Relaxed structures: amorphous Co73B22Hf5

A learned potential made each cell by melting and quenching, and DFT then relaxed it at 0 K.

A cell of the glass, with its volume free (B22Co72Hf5), relaxed in r2SCAN:
99
Lattice="9.9871 0 0 0 9.9871 0 0 0 9.9871" pbc="T T T"
Co 9.587 1.325 0.041
Co 2.597 5.539 0.038
Hf 2.823 2.72 0.112
Co 5.103 6.491 0.059
Co 6.132 8.702 0.336
Hf 7.756 3.083 0.898
Co 4.783 4.309 0.966
Co 7.109 5.486 1.098
B 8.298 9.962 1.109
Co 0.308 9.118 1.329
Co 5.22 1.952 1.412
B 1.026 1.037 1.47
Co 3.937 8.122 1.565
Co 0.498 2.951 1.727
Co 7.876 7.836 1.703
B 4.932 9.914 1.694
Co 9.714 5.257 1.8
B 3.573 6.083 1.771
Co 2.971 0.55 1.88
Co 1.547 6.873 1.934
Co 2.172 4.615 2.184
Co 6.769 0.222 2.29
B 5.786 8.369 2.351
Co 9.111 1.106 2.511
Co 5.47 6.31 2.469
Co 3.268 2.697 2.888
Co 6.087 3.912 2.919
B 4.186 4.668 2.887
B 7.011 2.119 3.047
B 8.365 9.299 3.065
Co 9.632 7.775 3.326
Co 8.744 3.193 3.496
Co 1.322 1.156 3.559
Hf 7.957 5.63 3.597
B 4.642 7.594 3.616
Hf 2.195 8.611 3.626
Co 4.648 9.529 3.675
Co 5.244 1.707 3.917
Co 3.237 6.12 3.936
Co 0.998 3.619 3.956
Co 6.853 8.117 4.118
B 9.616 9.885 4.108
Co 0.814 5.946 4.198
Co 7.583 0.826 4.496
Co 4.14 3.773 4.809
Co 5.493 5.685 4.769
Co 6.933 3.3 5.066
Co 2.456 2.113 5.398
Co 9.061 7.197 5.497
Co 4.499 7.76 5.584
Co 0.702 9.324 5.648
Co 9.217 4.463 5.706
Co 3.263 9.89 5.685
Hf 9.564 1.935 5.767
Co 5.815 9.845 5.799
Co 1.748 4.428 6.041
Co 1.977 7.199 5.96
Co 4.858 1.917 6.159
Co 7.237 5.809 6.184
B 6.619 7.944 6.152
Co 8.326 9.416 6.234
Co 3.76 5.582 6.362
B 0.356 5.93 6.382
B 1.648 0.788 6.725
Co 5.644 4.118 6.796
B 7.716 3.858 6.932
Co 6.975 1.719 7.061
Co 3.426 3.334 7.226
B 7.86 7.466 7.35
B 0.394 4.272 7.51
Co 9.845 7.853 7.59
Co 4.468 9.025 7.613
Co 5.728 6.815 7.668
Co 2.092 8.928 7.674
Co 3.321 1.12 7.832
Co 0.13 0.303 7.883
Co 8.903 5.548 7.931
B 5.393 0.785 7.991
Co 1.24 2.451 7.95
Co 6.769 9.158 7.957
Co 1.352 6.156 8.125
Co 3.469 7.01 8.125
B 8.28 0.738 8.17
Co 8.822 2.834 8.263
B 2.081 4.328 8.352
Co 4.354 4.823 8.641
Co 6.787 4.66 8.805
Co 5.274 2.625 8.979
Co 7.506 7.002 9.297
B 0.566 8.851 9.262
Co 8.598 9.065 9.422
B 4.274 8.249 9.485
Co 6.869 0.917 9.64
Co 1.852 0.383 9.658
Co 0.411 4.227 9.652
Co 4.299 0.257 9.797
B 8.66 5.269 9.916
Co 2.195 7.918 9.926
Co 9.912 6.921 9.972

A cell of the glass, with its volume free (B22Co74Hf5), relaxed in r2SCAN:
101
Lattice="10.0784 0 0 0 10.0784 0 0 0 10.0784" pbc="T T T"
Co 3.467 5.653 0.11
Co 2.564 7.898 0.342
Co 3.947 9.84 0.381
Co 4.171 3.332 0.847
Co 0.115 3.485 0.883
Co 1.141 5.92 0.869
Co 4.873 7.445 0.951
Co 8.638 5.287 1.148
Co 7.481 7.34 1.116
Co 2.161 2.074 1.213
Co 9.09 9.363 1.243
Co 6.393 9.463 1.283
Co 1.666 9.848 1.348
Co 6.503 3.484 1.389
B 0.746 7.974 1.355
Co 9.955 1.313 1.944
B 6.758 5.536 1.888
Co 5.111 1.407 2.037
Co 2.386 4.316 1.95
Co 4.758 5.183 2.241
B 3.224 0.808 2.392
B 0.32 4.874 2.402
Co 7.453 1.143 2.51
Co 4.35 9.14 2.625
Co 9.913 6.793 2.723
Hf 2.787 6.969 2.821
B 3.202 2.52 2.955
Co 5.944 7.349 2.97
Hf 8.398 3.441 3.097
Co 8.174 8.648 3.194
B 2.55 9.501 3.219
Co 0.861 3.121 3.299
Co 0.578 8.967 3.262
B 6.353 4.83 3.434
Co 5.497 3.094 3.711
Co 7.818 6.124 3.679
Co 6.299 9.732 3.818
Co 1.655 1.036 3.864
Co 3.39 4.341 4.049
Co 9.174 0.823 4.062
B 1.133 7.445 4.537
Hf 4.193 1.009 4.676
B 7.036 7.737 4.804
Hf 0.353 5.191 4.857
Co 4.848 8.105 4.855
Co 5.463 5.859 4.969
Co 9.245 7.592 4.966
Co 2.573 8.797 5.035
Co 6.967 1.693 5.405
Co 2.142 2.988 5.411
Co 7.151 4.151 5.375
Co 2.975 6.275 5.432
Co 9.342 2.858 5.451
B 0.667 1.466 5.629
Co 0.373 9.494 5.556
Co 7.908 9.419 5.744
B 5.972 9.768 5.812
Co 4.575 3.771 6.035
B 9.041 0.929 6.124
Co 7.866 6.263 6.169
Co 2.375 0.733 6.536
Co 1.136 7.417 6.537
B 4.626 7 6.64
Co 4.321 9.267 6.778
Co 1.431 4.883 7.114
B 3.029 7.67 7.071
Co 6.45 7.933 7.108
Co 4.507 1.72 7.176
Co 8.85 4.352 7.178
B 9.787 6.187 7.276
B 2.852 3.265 7.363
Co 5.908 5.393 7.403
Co 0.91 2.595 7.454
Co 9.143 8.147 7.455
Co 0.332 0.254 7.64
Co 6.501 2.989 7.578
Co 6.453 0.366 7.664
Co 8.604 2.048 7.685
B 8.398 10.071 7.688
Co 3.518 5.604 7.764
Co 2.475 9.239 8.36
B 4.381 0.079 8.507
Co 7.839 6.36 8.628
Co 4.384 3.7 8.65
Co 1.645 6.775 8.673
Co 4.407 7.728 8.701
Co 2.866 1.62 8.915
B 9.725 3.107 8.984
Co 10.023 5.142 9.066
Co 7.759 8.891 9.243
B 5.772 9.352 9.339
Co 1.981 3.87 9.402
Co 7.934 4.045 9.362
B 6.294 7.557 9.417
Co 0.46 9.078 9.474
B 6.103 3.378 9.558
Co 0.558 1.397 9.679
Co 5.301 1.533 9.711
Hf 7.884 1.401 10.027
Co 5.919 5.484 9.972
Co 9.476 7.23 9.999

A cell of the glass, with its volume free (B22Co72Hf5), relaxed in r2SCAN:
99
Lattice="9.9921 0 0 0 9.9921 0 0 0 9.9921" pbc="T T T"
Co 8.417 3.006 0.16
Co 8.713 8.171 0.31
B 5.19 7.277 0.411
B 0.069 4.218 0.658
Co 2.336 1.507 0.824
Co 6.32 3.833 0.899
Co 2.386 3.941 0.869
Co 4.525 0.481 0.982
B 4.374 4.283 0.967
Co 9.018 5.891 1.084
Co 9.935 9.904 1.225
B 8.523 1.402 1.34
Co 2.265 9.089 1.475
Co 0.304 2.455 1.56
Co 7.179 9.887 1.63
Co 6.963 7.459 1.664
Co 5.217 5.898 1.83
Co 2.78 6.671 1.916
Co 0.493 7.524 1.983
Co 4.733 8.399 2.032
Co 4.362 2.577 2.194
B 7.261 5.524 2.165
Co 6.861 2.094 2.341
B 1.235 0.83 2.423
Co 8.493 3.891 2.431
Co 0.885 5.034 2.394
B 3.65 4.643 2.558
Co 3.157 0.511 3.107
Co 8.577 8.628 3.054
B 6.507 8.731 3.209
Co 5.42 0.6 3.34
Co 5.993 4.249 3.298
B 2.992 8.352 3.338
Co 9.268 1.224 3.41
Hf 1.937 2.853 3.476
Co 8.987 6.074 3.628
Co 1.01 9.367 3.716
B 2.504 5.221 3.775
Co 6.657 6.625 3.938
B 7.78 2.688 3.953
Co 4.193 6.287 4.003
Co 1.731 7.071 4.2
B 9.887 7.783 4.282
Co 4.873 8.512 4.307
Co 4.028 3.793 4.417
Co 9.651 3.646 4.459
B 0.918 5.136 4.462
Co 7.345 0.084 4.681
B 3.878 1.588 4.813
Co 5.935 2.383 4.875
B 9.354 9.489 4.874
Co 7.502 4.451 5.023
Co 2.919 9.483 5.196
Co 8.285 7.74 5.585
Co 8.38 2.096 5.733
Co 5.176 0.233 5.936
Hf 0.966 1.112 5.941
Co 2.285 5.369 5.924
Co 9.64 5.606 6.038
Co 5.966 7.576 6.049
Co 3.614 7.457 6.086
Co 2.91 2.95 6.152
Hf 5.04 5.046 6.338
B 3.443 1.003 6.54
B 6.794 3.14 6.499
Hf 0.873 8.024 6.52
B 6.951 9.304 6.456
Co 0.668 3.559 6.73
B 8.463 3.935 6.785
Co 8.877 9.884 6.845
Co 7.451 5.834 7.032
Co 4.916 2.467 7.324
Co 6.874 1.068 7.535
B 1.027 5.523 7.628
Co 2.896 9.276 7.59
Co 9.09 2.162 7.973
Co 7.5 8.21 7.989
Co 2.648 6.768 8.058
Co 2.662 1.75 8.25
Co 2.688 4.256 8.233
Co 5.104 7.182 8.211
Co 6.957 3.471 8.403
Co 9.411 6.817 8.36
Co 4.728 0.392 8.516
Co 9.269 4.577 8.531
B 9.446 8.85 8.464
Co 0.707 0.472 8.683
Co 4.985 4.559 8.845
Co 0.92 2.936 9.227
Co 8.327 0.365 9.364
B 2.626 0.019 9.491
Hf 7.062 5.982 9.54
Co 1.216 8.237 9.489
Co 4.272 2.566 9.746
Co 3.689 8.355 9.728
Co 6.187 8.954 9.738
Co 1.162 5.748 9.781
Co 6.427 1.58 9.91
Co 3.622 5.94 9.938

A cell of the glass, with its volume free (B22Co74Hf5), relaxed in r2SCAN:
101
Lattice="10.0747 0 0 0 10.0747 0 0 0 10.0747" pbc="T T T"
B 6.741 9.703 0.048
Co 8.981 2.233 0.131
Co 6.03 7.817 0.125
Co 1.614 3.669 0.208
Co 1.821 8.89 0.452
Co 6.671 1.529 0.647
Co 2.793 5.677 0.61
Co 6.95 5.726 0.604
B 2.524 0.596 0.843
B 7.769 8.419 0.76
B 0.83 5.256 1.213
Co 9.7 8.401 1.154
Hf 4.73 3.849 1.333
Co 3.833 7.825 1.286
Co 7.6 3.812 1.416
Co 0.236 0.741 1.534
Co 9.091 6.073 1.591
B 5.302 6.415 1.559
Co 4.403 1.292 1.899
Co 5.68 9.467 1.886
Co 2.112 2.167 2.02
Co 10.002 3.609 2.027
Co 1.426 7.08 2.181
Co 8.052 9.857 2.181
B 6.244 2.097 2.455
Co 2.738 9.591 2.545
Co 2.136 4.492 2.644
Co 7.414 7.376 2.566
Co 8.386 2.074 2.659
Co 3.675 6.146 2.911
B 0.368 5.422 2.976
Co 5.951 5.225 3.216
Co 0.194 9.311 3.318
B 6.906 3.304 3.522
Co 8.329 4.787 3.526
Co 5.303 7.572 3.471
B 3.28 1.439 3.567
Co 0.504 1.76 3.726
B 6.467 9.103 3.708
B 1.763 8.199 3.756
Co 4.971 2.72 3.939
B 8.842 0.634 4.014
Co 6.79 0.93 4.021
B 4.031 4.528 4.076
Co 9.577 6.886 4.095
Co 4.611 0.024 4.202
Co 2.574 3.133 4.33
Co 8.235 8.823 4.45
Co 1.908 6.229 4.463
Co 0.397 4.31 4.648
Co 2.017 0.146 4.741
Co 3.442 8.14 4.72
Co 7.187 6.56 4.995
Co 6.509 4.276 5.357
Co 4.446 6.099 5.365
Hf 8.504 2.672 5.492
B 8.777 5.244 5.47
Co 0.962 8.318 5.574
Co 3.52 1.539 5.708
Co 5.896 8.585 5.698
Co 9.833 0.21 5.809
Co 1.094 2.316 5.95
Co 5.922 1.938 6.064
Co 7.473 0.261 6.24
Co 4.31 3.726 6.197
Co 2.221 4.655 6.239
Co 0.328 6.208 6.373
Co 8.661 7.984 6.563
Co 2.589 7.08 6.729
Co 3.619 9.347 6.703
B 6.745 7.126 6.912
B 5.534 10.055 7.137
Co 9.939 4.027 7.233
Co 1.842 0.576 7.257
Co 5.707 5.346 7.263
Co 8.121 5.658 7.31
B 3.766 5.693 7.577
Co 4.865 7.579 7.704
B 8.625 9.752 7.687
Co 9.434 1.509 7.825
Co 4.372 1.647 7.777
Co 2.083 2.841 7.976
Co 6.941 8.764 8.143
Hf 0.609 8.595 8.203
B 9.844 6.099 8.274
Co 6.824 1.101 8.424
Co 1.761 5.296 8.414
B 6.601 6.545 8.645
Hf 6.983 3.683 8.692
Co 4.045 3.944 8.686
B 0.251 3.021 8.91
Co 2.95 7.396 9.062
Co 8.443 7.131 9.365
Hf 4.347 9.77 9.444
Co 1.103 1.112 9.481
B 5.215 2.194 9.535
Co 4.787 5.928 9.521
Co 9.366 4.668 9.697
Co 8.693 9.967 9.697
Co 3.29 2.085 9.938
Co 0.731 6.746 9.964
